Relaxed point defects in Mg2Si2As3P (C2)

Each is one defect in a periodic cell, named by the atoms that it adds and removes. Nearby atoms may have rearranged, and its site needn't be the most stable one. Unless it was free, the lattice is the bulk crystal's, which may come from another functional.

Rh in place of one Si atom (As18Mg12P6RhSi11, charge +3), relaxed in r2SCAN:
48
Lattice="-3.222 8.8274 -5.1347 3.222 8.8274 5.1347 5.5766 0 -10.2819" pbc="T T T"
As 3.426 13.234 -11.821
As 3.376 7.249 -11.686
Mg 1.392 8.758 -10.938
As 5.555 10.051 -10.245
Mg 3.649 11.746 -9.591
Mg 3.781 5.904 -9.477
As 1.725 10.22 -8.811
Rh 5.989 2.857 -8.319
Si 5.986 8.769 -8.28
Si 6.002 14.622 -8.322
P 4.129 13.472 -7.788
P 4.173 1.737 -7.64
P 4.196 7.582 -7.637
Si 2.305 2.912 -7.081
Si 2.339 8.738 -7.085
Si 2.332 14.666 -7.106
As 0.609 7.232 -6.618
As 6.526 10.275 -6.56
Mg -1.31 8.794 -5.911
Mg 4.492 11.783 -5.914
Mg 4.612 5.911 -5.764
As 2.797 4.152 -5.138
As 2.659 10.035 -5.137
As 2.76 15.884 -5.149
Mg 0.858 11.85 -4.488
Mg 0.943 5.874 -4.43
Mg 7.035 8.845 -4.441
As 5.012 13.145 -3.752
As 5.024 7.378 -3.666
As -1.09 10.164 -3.606
Si 3.168 2.857 -3.206
Si 3.196 8.803 -3.193
Si 3.238 14.623 -3.237
P 1.37 1.673 -2.552
P 1.378 7.594 -2.608
P 1.418 13.436 -2.57
Si -0.473 2.839 -1.986
Si -0.329 14.709 -1.96
Si -0.408 8.713 -1.848
As 3.737 4.397 -1.515
As 3.784 10.246 -1.441
Mg 1.835 5.975 -0.734
Mg 1.822 11.773 -0.687
As 0.033 4.064 -0.005
As 0.056 15.935 0.029
Mg 4.195 8.825 0.694
As 2.185 7.32 1.448
As 2.201 13.184 1.46

Rh in place of one Si atom (As18Mg12P6RhSi11, charge -3, atomic moments summing to 1.3 μB), loosely relaxed in r2SCAN:
48
Lattice="-3.222 8.8274 -5.1347 3.222 8.8274 5.1347 5.5766 0 -10.2819" pbc="T T T"
As 3.44 13.13 -11.809
As 3.395 7.216 -11.701
Mg 1.426 8.773 -10.952
As 5.463 9.905 -10.254
Mg 3.748 11.815 -9.638
Mg 3.913 5.716 -9.54
As 1.796 4.346 -8.751
As 1.822 10.233 -8.81
Rh 5.755 2.855 -8.437
Si 6.009 14.647 -8.355
Si 5.996 8.735 -8.292
P 4.21 7.496 -7.666
P 4.206 13.446 -7.708
P 4.058 1.616 -7.513
Si 2.41 8.727 -7.08
Si 2.399 14.637 -7.091
Si 2.276 2.77 -7.01
As 0.57 7.332 -6.6
As 6.633 10.274 -6.613
As 0.637 13.16 -6.576
Mg 4.732 5.785 -5.805
Mg 4.678 11.794 -5.813
Mg -1.321 8.954 -5.716
As 2.847 10.015 -5.152
As 2.773 4.13 -5.113
As 2.779 15.911 -5.137
Mg 0.908 5.845 -4.468
Mg 7.044 8.963 -4.358
Mg 0.951 11.719 -4.397
As 5.038 7.313 -3.684
As -1.016 10.314 -3.54
Si 3.226 2.851 -3.185
Si 3.21 8.731 -3.197
Si 3.224 14.648 -3.193
P 1.411 1.654 -2.603
P 1.424 7.507 -2.611
P 1.368 13.534 -2.62
Si -0.395 2.934 -2.06
Si -0.418 8.694 -1.997
Si -0.456 14.682 -1.889
As 3.577 10.275 -1.454
Mg 1.489 11.742 -0.849
Mg 1.905 5.918 -0.732
As 0.161 4.165 -0.203
As 0.044 15.996 0.029
Mg 4.149 8.849 0.651
As 2.118 13.134 1.274
As 2.212 7.324 1.472

Rh in place of one Si atom (As18Mg12P6RhSi11, charge -2, atomic moments summing to 0.6 μB), loosely relaxed in r2SCAN:
48
Lattice="-3.222 8.8274 -5.1347 3.222 8.8274 5.1347 5.5766 0 -10.2819" pbc="T T T"
As 3.381 7.188 -11.673
Mg 1.418 8.712 -10.872
As 5.468 9.985 -10.282
As 5.569 15.927 -10.278
Mg 3.673 11.829 -9.699
Mg 3.921 5.744 -9.484
As 1.82 4.319 -8.754
As 1.795 10.248 -8.792
Rh 5.708 2.864 -8.49
Si 5.997 8.806 -8.297
Si 5.997 14.629 -8.347
P 4.204 7.576 -7.669
P 4.172 13.435 -7.746
P 4.133 1.576 -7.458
Si 2.38 8.757 -7.066
Si 2.385 14.642 -7.095
Si 2.338 2.788 -6.99
As 6.522 4.36 -6.724
As 0.573 7.297 -6.606
As 6.635 10.312 -6.577
As 0.595 13.202 -6.587
Mg 4.681 5.895 -5.787
Mg -1.367 8.848 -5.797
Mg 4.631 11.802 -5.832
As 2.789 4.155 -5.103
As 2.779 10.063 -5.139
As 2.768 15.862 -5.111
Mg 0.935 5.879 -4.444
Mg 7.068 8.948 -4.352
Mg 0.816 11.731 -4.416
As 5.025 7.363 -3.656
As -1.149 10.238 -3.637
Si 3.217 2.874 -3.178
Si 3.194 8.789 -3.192
Si 3.214 14.59 -3.177
P 1.417 1.672 -2.588
P 1.378 7.601 -2.625
P 1.329 13.476 -2.599
Si -0.372 2.942 -2.02
Si -0.496 8.726 -1.983
Si -0.507 14.661 -1.945
As 3.666 10.272 -1.428
Mg 1.915 6.029 -0.76
Mg 1.635 11.751 -0.774
As 0.221 4.228 -0.182
Mg 4.196 8.846 0.681
As 2.167 13.167 1.335
As 2.208 7.375 1.467

Rh in place of one Si atom (As18Mg12P6RhSi11, atomic moments summing to 0.6 μB), loosely relaxed in r2SCAN:
48
Lattice="-3.222 8.8274 -5.1347 3.222 8.8274 5.1347 5.5766 0 -10.2819" pbc="T T T"
As 3.407 13.141 -11.81
As 3.374 7.223 -11.706
Mg 1.418 8.745 -10.911
As 5.563 15.894 -10.283
As 5.542 9.986 -10.243
Mg 3.718 11.758 -9.618
Mg 3.835 5.836 -9.518
As 1.822 4.336 -8.799
As 1.783 10.23 -8.805
Rh 5.88 2.852 -8.409
Si 6.015 8.764 -8.282
Si 6.002 14.611 -8.347
P 4.207 7.563 -7.67
P 4.167 13.436 -7.744
P 4.162 1.614 -7.576
Si 2.372 8.744 -7.074
Si 2.369 14.637 -7.101
Si 2.338 2.825 -7.049
As 0.576 7.293 -6.605
As 6.612 10.276 -6.571
As 0.567 13.2 -6.603
Mg 4.651 5.847 -5.83
Mg -1.394 8.829 -5.825
Mg 4.611 11.786 -5.847
As 2.794 4.12 -5.128
As 2.769 10.043 -5.146
As 2.781 15.87 -5.136
Mg 0.947 5.866 -4.459
Mg 7.005 8.859 -4.409
Mg 0.895 11.775 -4.444
As 5.003 7.313 -3.691
As -1.058 10.236 -3.611
Si 3.216 2.858 -3.183
Si 3.2 8.772 -3.207
Si 3.242 14.612 -3.198
P 1.405 1.676 -2.571
P 1.367 7.595 -2.628
P 1.403 13.451 -2.593
Si -0.408 2.895 -2
Si -0.402 14.644 -1.979
Si -0.451 8.724 -1.902
As 3.737 10.236 -1.448
Mg 1.88 5.993 -0.753
Mg 1.737 11.739 -0.746
As 0.126 4.18 -0.104
Mg 4.206 8.83 0.693
As 2.189 13.161 1.381
As 2.219 7.332 1.457

Rh in place of one Si atom (As18Mg12P6RhSi11, charge +2, atomic moments summing to 0.6 μB), relaxed in r2SCAN:
48
Lattice="-3.222 8.8274 -5.1347 3.222 8.8274 5.1347 5.5766 0 -10.2819" pbc="T T T"
As 3.432 13.182 -11.786
As 3.382 7.248 -11.698
Mg 1.408 8.768 -10.941
As 5.576 10.021 -10.24
Mg 3.699 11.726 -9.569
Mg 3.775 5.887 -9.497
As 1.753 10.211 -8.803
Rh 5.994 2.832 -8.321
Si 6.009 8.75 -8.285
Si 6.009 14.603 -8.315
P 4.17 1.702 -7.662
P 4.209 7.561 -7.654
P 4.157 13.44 -7.746
Si 2.323 2.888 -7.068
Si 2.361 8.728 -7.075
Si 2.357 14.636 -7.088
As 0.606 7.245 -6.599
As 6.563 10.25 -6.565
Mg -1.342 8.784 -5.874
Mg 4.557 11.764 -5.866
Mg 4.622 5.877 -5.791
As 2.807 4.126 -5.125
As 2.726 10.016 -5.13
As 2.784 15.874 -5.136
Mg 0.92 11.806 -4.464
Mg 0.961 5.864 -4.428
Mg 7.016 8.819 -4.441
As 5.026 7.322 -3.668
As 5.022 13.154 -3.709
As -1.033 10.176 -3.612
Si 3.195 2.842 -3.188
Si 3.214 8.763 -3.191
Si 3.239 14.613 -3.208
P 1.399 7.564 -2.583
P 1.424 13.42 -2.561
P 1.393 1.656 -2.546
Si -0.442 2.828 -1.973
Si -0.34 14.667 -1.952
Si -0.395 8.703 -1.856
As 3.769 4.364 -1.485
As 3.798 10.22 -1.444
Mg 1.856 5.932 -0.707
Mg 1.836 11.751 -0.682
As 0.027 4.073 0.001
As 0.036 15.897 0.032
Mg 4.205 8.809 0.705
As 2.209 7.298 1.465
As 2.217 13.17 1.465

Ge in place of one As atom (As17GeMg12P6Si12, charge +1), relaxed in r2SCAN:
48
Lattice="-3.222 8.8274 -5.1347 3.222 8.8274 5.1347 5.5766 0 -10.2819" pbc="T T T"
Ge 3.78 12.729 -11.886
As 3.307 7.343 -11.794
Mg 1.366 8.875 -11.013
As 5.48 4.183 -10.418
As 5.58 9.958 -10.185
Mg 3.693 5.939 -9.64
Mg 3.744 11.682 -9.457
As 1.779 10.175 -8.788
Si 5.674 2.963 -8.469
Si 5.993 14.641 -8.374
Si 6.033 8.675 -8.294
P 4.035 1.632 -7.8
P 4.229 7.472 -7.678
P 4.172 13.474 -7.721
Si 2.274 2.841 -7.113
Si 2.404 8.696 -7.052
Si 2.358 14.653 -7.078
As 6.557 10.234 -6.625
As 0.595 7.306 -6.548
Mg 4.57 5.807 -5.783
Mg 4.627 11.797 -5.839
Mg -1.321 8.907 -5.706
As 2.798 15.94 -5.152
As 2.818 4.037 -5.146
As 2.79 10.024 -5.147
Mg 6.903 8.763 -4.522
Mg 1.03 11.854 -4.494
Mg 0.987 5.83 -4.448
As 4.952 7.279 -3.683
As 5.011 13.208 -3.684
As -1.001 10.628 -3.318
Si 3.223 2.818 -3.159
Si 3.168 8.761 -3.193
Si 3.272 14.698 -3.203
P 1.313 7.608 -2.627
P 1.512 13.475 -2.612
P 1.398 1.664 -2.503
Si -0.471 2.844 -2.021
Si -0.316 14.615 -2.035
Si -0.462 8.782 -1.867
As 3.77 4.386 -1.489
As 3.734 10.221 -1.441
Mg 1.791 5.92 -0.753
Mg 1.75 11.752 -0.746
As 0.017 15.915 -0.034
Mg 4.194 8.832 0.73
As 2.234 7.274 1.419
As 2.188 13.169 1.391

Ge in place of one As atom (As17GeMg12P6Si12, charge +3), loosely relaxed in r2SCAN:
48
Lattice="-3.222 8.8274 -5.1347 3.222 8.8274 5.1347 5.5766 0 -10.2819" pbc="T T T"
As 3.331 7.338 -11.769
As 3.333 13.19 -11.65
Mg 1.251 8.807 -11.109
As 5.564 15.917 -10.254
Mg 3.381 6.171 -9.498
Mg 3.72 11.625 -9.521
Ge 5.718 4.97 -8.974
As 1.708 10.158 -8.923
Si 5.868 8.723 -8.37
Si 6.189 2.75 -8.254
Si 5.928 14.643 -8.316
P 4.216 1.73 -7.834
P 4.152 13.402 -7.764
P 4.072 7.647 -7.634
Si 2.406 2.879 -7.15
Si 2.271 8.829 -7.074
Si 2.311 14.551 -7.138
As 6.574 10.192 -6.678
As 0.535 7.321 -6.621
As 0.571 13.012 -6.644
Mg 4.622 11.771 -5.889
Mg 4.549 5.923 -5.826
Mg -1.422 8.799 -5.822
As 2.767 4.121 -5.202
As 2.811 10.064 -5.15
As 2.717 15.801 -5.186
Mg 1.053 5.945 -4.522
Mg 6.941 8.809 -4.468
Mg 1.041 11.784 -4.386
As 4.989 7.284 -3.681
As -0.886 10.2 -3.706
As 4.952 13.156 -3.727
As -0.929 4.508 -3.581
Si 3.195 2.808 -3.324
Si 3.236 8.785 -3.23
Si 3.193 14.628 -3.191
P 1.382 1.576 -2.653
P 1.416 7.599 -2.629
P 1.413 13.425 -2.5
Si -0.401 8.729 -1.953
Si -0.379 14.575 -1.835
As 3.871 10.231 -1.491
Mg 2.125 5.983 -0.924
Mg 1.976 11.778 -0.648
As 0.073 10.014 -0.03
Mg 4.09 8.676 0.582
As 1.974 7.03 1.468
Si 2.678 11.399 2.614

Ge in place of one As atom (As17GeMg12P6Si12, charge +2, atomic moments summing to 0.5 μB), relaxed in r2SCAN:
48
Lattice="-3.222 8.8274 -5.1347 3.222 8.8274 5.1347 5.5766 0 -10.2819" pbc="T T T"
As 3.352 7.312 -11.768
As 3.422 13.176 -11.636
Mg 1.334 8.832 -10.984
Ge 5.394 4.008 -10.188
Mg 3.745 6.075 -9.534
Mg 3.788 11.726 -9.512
As 1.856 4.347 -8.865
As 1.772 10.243 -8.839
Si 5.992 8.745 -8.336
Si 5.951 14.62 -8.333
Si 6.066 2.847 -8.19
P 4.174 1.685 -7.768
P 4.12 13.465 -7.687
P 4.192 7.601 -7.626
Si 2.388 2.875 -7.094
Si 2.348 8.781 -7.085
Si 2.274 14.63 -7.088
As 0.596 7.296 -6.615
As 6.578 10.225 -6.604
Mg 4.621 11.765 -5.869
Mg 4.627 5.858 -5.813
Mg -1.376 8.814 -5.821
As 2.781 10.062 -5.158
As 2.735 15.894 -5.16
As 2.776 4.124 -5.147
Mg 0.922 5.866 -4.48
Mg 6.961 8.783 -4.47
Mg 0.972 11.778 -4.411
As 4.97 7.295 -3.683
As -0.99 10.253 -3.682
Si 3.173 2.831 -3.224
Si 3.211 8.783 -3.236
Si 3.254 14.663 -3.222
P 1.367 7.605 -2.668
P 1.378 1.625 -2.585
P 1.454 13.454 -2.579
Si -0.433 2.837 -2.013
Si -0.426 8.768 -1.954
Si -0.372 14.604 -1.924
As 3.8 10.259 -1.5
As 3.688 4.299 -1.448
Mg 1.854 6.038 -0.814
Mg 1.829 11.762 -0.717
As 0.024 9.996 -0.001
As 0.017 15.899 0.001
Mg 4.103 8.814 0.651
As 2.17 13.183 1.432
As 2.138 7.203 1.461

Ge in place of one As atom (As35GeMg24P12Si24, charge -1), relaxed in r2SCAN:
96
Lattice="-6.444 -5.8849 -10.2695 8.7986 8.8274 -5.1472 8.7986 -8.8274 -5.1472" pbc="T T T"
P 9.766 -4.223 -17.965
Si 7.951 -8.914 -17.38
Si 7.953 -3.029 -17.37
As 6.155 -10.346 -16.898
As 6.151 -4.469 -16.889
Mg 4.171 -8.834 -16.099
Mg 10.202 -5.9 -16.119
Mg 4.185 -2.953 -16.115
As 8.37 -7.644 -15.429
As 2.358 -4.699 -15.414
As 8.371 -1.745 -15.427
As 2.356 1.21 -15.415
Mg 6.537 -5.892 -14.736
Mg 12.544 -2.956 -14.73
Mg 6.54 -0.002 -14.73
As 10.57 -4.478 -13.96
As 4.569 -1.527 -13.964
As 4.581 -7.401 -13.936
Si 2.759 -11.822 -13.503
Si 2.78 -5.965 -13.464
Si 8.789 -3.012 -13.48
Si 2.781 -0.075 -13.479
P 6.962 -10.104 -12.86
P 6.972 -4.209 -12.867
P 0.972 -1.274 -12.853
P 12.969 -1.281 -12.857
P 0.959 -7.154 -12.844
P 6.989 1.657 -12.843
Si 5.143 -8.915 -12.218
Si -0.85 -5.961 -12.211
Si 11.16 -5.961 -12.226
Si 5.158 -3.017 -12.232
Si 11.166 -0.076 -12.228
Si 5.166 2.845 -12.224
As 9.371 -7.42 -11.752
As 3.382 -10.38 -11.726
As -2.65 -7.404 -11.731
As 3.368 -4.467 -11.737
As 9.387 -1.538 -11.736
As 3.376 1.396 -11.738
Mg 1.425 -8.849 -10.99
Mg -4.61 -5.854 -10.964
Mg 7.396 -5.893 -10.989
Mg 1.392 -2.95 -10.97
Mg 13.412 -2.945 -10.977
Mg 7.422 -0.014 -10.969
As 5.58 -7.646 -10.28
As -0.458 -4.679 -10.265
As 11.588 -4.694 -10.282
As 5.577 -1.749 -10.287
As 11.614 1.212 -10.296
As 5.581 4.123 -10.277
Mg 3.756 -5.897 -9.581
Mg 9.737 -2.966 -9.573
Mg -2.334 -2.946 -9.587
Mg 3.744 -0.016 -9.58
Mg 15.763 0.029 -9.599
Mg 9.763 2.937 -9.59
As 1.778 -7.422 -8.823
As -4.254 -4.491 -8.774
As 7.771 -4.491 -8.844
As 1.775 -1.536 -8.81
As 13.804 -1.521 -8.829
As 7.791 1.418 -8.816
Si 12.006 -0.072 -8.351
Si 5.989 -8.918 -8.334
Si -0.007 -5.966 -8.334
Si 6.01 -3.026 -8.348
Si -0.019 -0.084 -8.334
Si 5.996 2.862 -8.331
P 10.182 -7.167 -7.75
P 4.19 -4.216 -7.71
P 10.198 -1.268 -7.721
P 4.175 1.669 -7.708
P 10.181 4.615 -7.711
Si 8.392 -5.935 -7.063
Si 2.372 -3.029 -7.082
Si 8.377 -0.083 -7.093
Si 8.37 5.809 -7.082
As 6.61 -7.429 -6.636
As 0.579 -4.477 -6.601
As 6.572 -1.516 -6.627
As 6.581 4.355 -6.6
Mg 4.69 -5.884 -5.83
Mg -1.398 -2.956 -5.842
Mg 4.618 -0.005 -5.83
Ge 8.801 -4.649 -5.148
As 2.787 -1.757 -5.137
Mg 6.984 -2.951 -4.464
Mg 0.944 -0.019 -4.447
Mg 6.969 2.93 -4.449
As 4.996 -4.457 -3.665
As -1.027 -1.551 -3.677
As 5.004 1.413 -3.672
Si 3.201 -3.024 -3.182
Si 3.201 2.852 -3.191

Ge in place of one As atom (As35GeMg24P12Si24, atomic moments summing to 0.4 μB), relaxed in r2SCAN:
96
Lattice="-6.444 -5.8849 -10.2695 8.7986 8.8274 -5.1472 8.7986 -8.8274 -5.1472" pbc="T T T"
P 9.751 -4.248 -17.966
Si 7.905 -8.907 -17.353
Si 7.958 -3.027 -17.365
As 6.086 -10.357 -16.863
As 6.151 -4.461 -16.893
Mg 4.142 -8.724 -16.118
Mg 10.199 -5.91 -16.1
Mg 4.188 -2.941 -16.117
Ge 2.357 -10.618 -15.415
As 8.354 -7.638 -15.417
As 2.359 -4.688 -15.416
As 8.367 -1.747 -15.425
Mg 6.533 -5.879 -14.734
Mg 12.547 -2.958 -14.714
Mg 6.526 -0.01 -14.727
As 10.572 -4.476 -13.958
As 4.551 -1.53 -13.956
As 4.574 -7.401 -13.928
Si 2.786 -5.943 -13.46
Si 8.792 -3.012 -13.48
Si 2.764 -0.077 -13.466
Si 2.773 -11.884 -13.437
P 6.969 -4.2 -12.867
P 6.981 1.661 -12.851
P 6.966 -10.104 -12.849
P 0.972 -7.121 -12.812
P 0.935 -1.266 -12.84
P 12.973 -1.278 -12.847
Si 5.147 -8.923 -12.213
Si 11.16 -5.963 -12.229
Si -0.86 -5.946 -12.205
Si 5.156 -3.011 -12.227
Si 11.164 -0.072 -12.234
Si 5.163 2.845 -12.221
As 9.371 -7.416 -11.751
As 3.372 -10.378 -11.714
As -2.636 -7.417 -11.738
As 3.373 -4.459 -11.733
As 9.385 -1.531 -11.745
As 3.367 1.402 -11.733
Mg 1.414 -8.842 -10.971
Mg -4.609 -5.892 -10.965
Mg 7.393 -5.894 -11.005
Mg 13.427 -2.952 -10.977
Mg 1.4 -2.942 -10.97
Mg 7.422 -0.009 -10.975
As 5.577 -7.647 -10.279
As -0.436 -4.679 -10.263
As 11.591 -4.694 -10.286
As 5.585 -1.745 -10.283
As 11.592 1.209 -10.297
As 5.575 4.126 -10.282
Mg 3.749 -5.897 -9.587
Mg -2.287 -2.955 -9.567
Mg 9.742 -2.961 -9.595
Mg 3.746 -0.011 -9.577
Mg 15.762 -0.008 -9.6
Mg 9.755 2.944 -9.593
As 7.779 -4.492 -8.853
As 1.777 -7.414 -8.82
As -4.235 -4.496 -8.791
As 1.772 -1.527 -8.812
As 13.789 -1.531 -8.821
As 7.787 1.424 -8.825
Si 6.007 -3.031 -8.352
Si 12.012 -0.06 -8.358
Si 5.988 -8.921 -8.337
Si -0.009 -5.962 -8.327
Si -0.02 -0.08 -8.328
Si 6 2.868 -8.336
P 10.181 -1.24 -7.756
P 10.199 -7.192 -7.749
P 4.187 -4.215 -7.719
P 4.181 1.678 -7.711
P 10.216 4.622 -7.725
Si 8.383 -5.996 -7.127
Si 2.374 -3.022 -7.09
Si 8.37 -0.062 -7.1
Si 8.386 5.806 -7.097
As 6.592 -7.434 -6.622
As 0.583 -4.469 -6.601
As 6.581 -1.516 -6.632
As 6.598 4.353 -6.607
Mg 4.642 -5.894 -5.851
Mg -1.394 -2.958 -5.834
Mg 4.62 0.008 -5.835
As 2.803 -1.752 -5.147
As 8.799 7.074 -5.147
Mg 0.951 -0.029 -4.466
Mg 7.012 -2.84 -4.444
Mg 6.967 2.94 -4.448
As 5.066 -4.472 -3.698
As -1.017 -1.54 -3.68
As 5.002 1.423 -3.671
Si 3.248 -3.02 -3.208
Si 3.195 2.858 -3.197

Pd in place of one Si atom (As18Mg12P6PdSi11, charge -2, atomic moments summing to 1.2 μB), loosely relaxed in r2SCAN:
48
Lattice="-3.222 8.8274 -5.1347 3.222 8.8274 5.1347 5.5766 0 -10.2819" pbc="T T T"
As 3.441 13.166 -11.773
As 3.385 7.231 -11.717
Mg 1.42 8.758 -10.92
As 5.48 9.93 -10.253
Mg 3.882 5.758 -9.563
Mg 3.737 11.8 -9.617
As 1.804 4.339 -8.753
As 1.817 10.231 -8.797
Pd 5.764 2.843 -8.439
Si 6.009 14.641 -8.358
Si 6.001 8.745 -8.294
P 4.21 7.51 -7.679
P 4.203 13.447 -7.713
P 4.046 1.576 -7.509
Si 2.407 8.73 -7.073
Si 2.398 14.636 -7.088
Si 2.283 2.773 -7.012
As 0.579 7.32 -6.599
As 6.628 10.28 -6.606
As 0.629 13.17 -6.584
Mg 4.693 5.806 -5.818
Mg -1.345 8.91 -5.765
Mg 4.667 11.796 -5.818
As 2.78 4.121 -5.117
As 2.839 10.022 -5.148
As 2.779 15.898 -5.128
Mg 0.926 5.85 -4.464
Mg 7.004 8.93 -4.372
Mg 0.959 11.741 -4.415
As 5.017 7.301 -3.682
As -0.983 10.268 -3.593
Si 3.228 2.852 -3.182
Si 3.202 8.737 -3.201
Si 3.23 14.636 -3.188
P 1.408 1.67 -2.596
P 1.406 7.529 -2.611
P 1.378 13.51 -2.606
Si -0.4 2.934 -2.046
Si -0.426 8.704 -1.972
Si -0.435 14.684 -1.918
As 3.609 10.258 -1.451
Mg 1.563 11.739 -0.813
Mg 1.911 5.936 -0.739
As 0.151 4.195 -0.203
As 0.019 15.975 0.02
Mg 4.168 8.847 0.667
As 2.14 13.146 1.296
As 2.215 7.33 1.464

Pd in place of one Si atom (As18Mg12P6PdSi11), loosely relaxed in r2SCAN:
48
Lattice="-3.222 8.8274 -5.1347 3.222 8.8274 5.1347 5.5766 0 -10.2819" pbc="T T T"
As 3.424 13.12 -11.863
As 3.393 7.195 -11.701
Mg 1.44 8.693 -10.84
As 5.534 15.891 -10.302
As 5.536 9.992 -10.243
Mg 3.718 11.767 -9.644
Mg 3.899 5.803 -9.505
As 1.86 4.323 -8.779
As 1.808 10.24 -8.782
Pd 5.74 2.866 -8.514
Si 6.017 14.614 -8.368
Si 6.033 8.787 -8.274
P 4.183 13.443 -7.765
P 4.229 7.572 -7.67
P 4.166 1.549 -7.46
Si 2.392 8.749 -7.059
Si 2.396 14.649 -7.106
Si 2.362 2.799 -7.022
As 0.581 7.303 -6.603
As 6.644 10.305 -6.56
As 0.591 13.226 -6.605
Mg 4.638 11.812 -5.854
Mg 4.677 5.854 -5.836
Mg -1.405 8.837 -5.816
As 2.796 10.071 -5.153
As 2.823 4.126 -5.122
As 2.787 15.855 -5.119
Mg 0.963 5.867 -4.469
Mg 7.021 8.898 -4.373
Mg 0.909 11.793 -4.449
As 5.005 7.331 -3.689
As -1.061 10.288 -3.603
Si 3.238 2.871 -3.172
Si 3.201 8.803 -3.21
Si 3.27 14.602 -3.188
P 1.347 7.647 -2.682
P 1.431 1.685 -2.57
P 1.419 13.456 -2.594
Si -0.375 2.923 -2.018
Si -0.402 14.648 -2.025
Si -0.483 8.744 -1.906
As 3.731 10.247 -1.436
Mg 1.928 6.079 -0.812
Mg 1.721 11.735 -0.759
As 0.24 4.258 -0.197
Mg 4.24 8.846 0.696
As 2.199 13.163 1.35
As 2.238 7.37 1.439

Pd in place of one Si atom (As18Mg12P6PdSi11, charge +2), relaxed in r2SCAN:
48
Lattice="-3.222 8.8274 -5.1347 3.222 8.8274 5.1347 5.5766 0 -10.2819" pbc="T T T"
As 3.378 7.267 -11.701
As 3.451 13.174 -11.741
Mg 1.398 8.784 -10.932
As 5.592 10.004 -10.231
As 5.587 15.89 -10.248
Mg 3.734 11.71 -9.556
Mg 3.75 5.885 -9.501
As 1.762 10.22 -8.801
Pd 5.97 2.814 -8.325
Si 6.023 8.748 -8.286
Si 6.006 14.61 -8.308
P 4.113 1.652 -7.656
P 4.208 7.563 -7.671
P 4.159 13.441 -7.733
Si 2.314 2.887 -7.069
Si 2.361 8.733 -7.078
Si 2.355 14.638 -7.096
As 0.598 7.256 -6.604
As 6.568 10.245 -6.568
As 0.55 13.187 -6.613
Mg -1.359 8.792 -5.859
Mg 4.574 11.765 -5.859
Mg 4.625 5.863 -5.826
As 2.802 4.124 -5.13
As 2.741 10.019 -5.136
As 2.777 15.874 -5.137
Mg 6.995 8.827 -4.452
Mg 0.961 5.868 -4.438
Mg 0.95 11.821 -4.448
As 5.011 7.306 -3.687
As 5.013 13.16 -3.701
As -0.96 10.175 -3.638
Si 3.196 2.846 -3.189
Si 3.208 8.759 -3.201
Si 3.239 14.614 -3.206
P 1.399 7.56 -2.587
P 1.437 13.423 -2.551
P 1.393 1.659 -2.548
Si -0.438 2.832 -1.959
Si -0.389 8.716 -1.86
Si -0.338 14.65 -1.949
As 3.793 10.209 -1.448
Mg 1.865 5.931 -0.704
Mg 1.833 11.748 -0.675
As 0.008 4.129 -0.028
Mg 4.199 8.815 0.709
As 2.22 7.286 1.478
As 2.216 13.175 1.472

Pd in place of one Si atom (As18Mg12P6PdSi11, charge +4), relaxed in r2SCAN:
48
Lattice="-3.222 8.8274 -5.1347 3.222 8.8274 5.1347 5.5766 0 -10.2819" pbc="T T T"
As 3.452 13.228 -11.826
As 3.397 7.229 -11.722
Mg 1.426 8.748 -10.935
As 5.548 10.014 -10.275
Mg 3.647 11.716 -9.618
Mg 3.755 5.883 -9.501
As 1.724 10.195 -8.806
Pd 5.986 2.822 -8.352
Si 6.003 14.61 -8.36
Si 5.985 8.742 -8.318
P 4.139 13.45 -7.818
P 4.196 7.555 -7.659
P 4.147 1.666 -7.635
Si 2.315 2.879 -7.079
Si 2.354 8.721 -7.088
Si 2.356 14.648 -7.109
As 0.604 7.232 -6.623
As 6.525 10.238 -6.597
Mg -1.346 8.78 -5.925
Mg 4.511 11.776 -5.935
Mg 4.638 5.891 -5.8
As 2.796 15.866 -5.159
As 2.825 4.135 -5.146
As 2.693 10.001 -5.134
Mg 0.955 5.839 -4.46
Mg 7.016 8.851 -4.461
Mg 0.916 11.854 -4.479
As 5.036 7.343 -3.676
As -0.999 10.142 -3.67
As 5.01 13.11 -3.75
Si 3.178 2.845 -3.199
Si 3.217 8.771 -3.189
Si 3.261 14.62 -3.242
P 1.365 1.673 -2.561
P 1.386 7.568 -2.649
P 1.449 13.438 -2.569
Si -0.49 2.834 -2.014
Si -0.317 14.693 -1.986
Si -0.39 8.701 -1.894
As 3.761 4.384 -1.509
As 3.793 10.204 -1.43
Mg 1.844 5.946 -0.763
Mg 1.811 11.739 -0.711
As 0.01 4.087 -0.06
As 0.017 15.923 0.002
Mg 4.225 8.797 0.702
As 2.192 7.294 1.416
As 2.197 13.168 1.419

Pd in place of one Si atom (As18Mg12P6PdSi11, charge -4), loosely relaxed in r2SCAN:
48
Lattice="-3.222 8.8274 -5.1347 3.222 8.8274 5.1347 5.5766 0 -10.2819" pbc="T T T"
As 3.424 13.102 -11.882
As 3.389 7.284 -11.828
Mg 1.456 8.922 -11.07
As 5.474 4.027 -10.424
As 5.417 9.817 -10.243
Mg 3.763 5.792 -9.674
Mg 3.758 11.843 -9.668
As 1.828 10.257 -8.821
Pd 5.944 2.371 -8.57
Si 5.989 14.642 -8.423
Si 5.946 8.662 -8.306
P 4.148 7.426 -7.697
P 4.222 13.43 -7.676
P 3.925 1.68 -7.626
Si 2.401 8.729 -7.078
Si 2.405 14.63 -7.062
Si 2.208 2.798 -7.008
As 6.646 10.228 -6.701
As 0.652 13.108 -6.551
As 0.453 7.495 -6.548
Mg 4.747 5.751 -5.818
Mg 4.831 11.816 -5.771
Mg -1.53 9.286 -5.476
As 3.056 9.944 -5.161
As 2.828 16.001 -5.165
As 2.735 4.161 -5.111
Mg 0.834 5.866 -4.506
Mg 7.093 9.009 -4.406
Mg 1.296 11.727 -4.438
As 5.098 7.271 -3.684
As 4.922 13.247 -3.57
As -0.547 10.371 -3.378
Si 3.205 2.851 -3.198
Si 3.263 8.658 -3.17
Si 3.182 14.786 -3.159
P 1.364 13.61 -2.668
P 1.374 1.679 -2.593
P 1.527 7.347 -2.539
Si -0.453 2.97 -2.141
Si -0.27 8.597 -1.987
Si -0.492 14.661 -1.875
As 3.512 10.274 -1.448
Mg 1.293 11.656 -1.07
Mg 1.792 5.68 -0.631
As 0.049 16.028 -0.002
Mg 4.107 8.842 0.663
As 2.033 13.087 1.132
As 2.175 7.26 1.46
